Relaxed crystal structures

Ba7Sn3O2 (Cmmm), relaxed in r2SCAN:
{"group": "Cmmm", "cell": {"a": 5.526, "b": 27.286, "c": 5.335}, "sites": [["Ba", "2a", 0, 0, 0], ["Ba", "4i", 0, 0.2041, 0], ["Ba", "4i", 0, 0.3987, 0], ["Ba", "4j", 0, 0.0995, 0.5], ["Sn", "2c", 0.5, 0, 0.5], ["Sn", "4j", 0, 0.3055, 0.5], ["O", "4i", 0, 0.1017, 0]]}

Ta4MoMn (P4/mmm), relaxed in r2SCAN:
{"group": "P4/mmm", "cell": {"a": 3.162, "c": 9.78}, "sites": [["Ta", "2g", 0, 0, 0.3483], ["Ta", "2h", 0.5, 0.5, 0.1631], ["Mo", "1a", 0, 0, 0], ["Mn", "1d", 0.5, 0.5, 0.5]]}

Ru3Si (Fm-3m), relaxed in r2SCAN:
{"group": "Fm-3m", "cell": {"a": 6.006}, "sites": [["Ru", "8c", 0.25, 0.25, 0.25], ["Ru", "4a", 0, 0, 0], ["Si", "4b", 0.5, 0.5, 0.5]]}

MnFe4Ga (P3m1), relaxed in r2SCAN:
{"group": "P3m1", "cell": {"a": 4.08, "c": 5.011}, "sites": [["Ga", "1a", 0, 0, 0], ["Fe", "1b", "1/3", "2/3", 0.1686], ["Mn", "1c", "2/3", "1/3", 0.318], ["Fe", "1a", 0, 0, 0.4982], ["Fe", "1b", "1/3", "2/3", 0.6625], ["Fe", "1c", "2/3", "1/3", 0.8106]]}
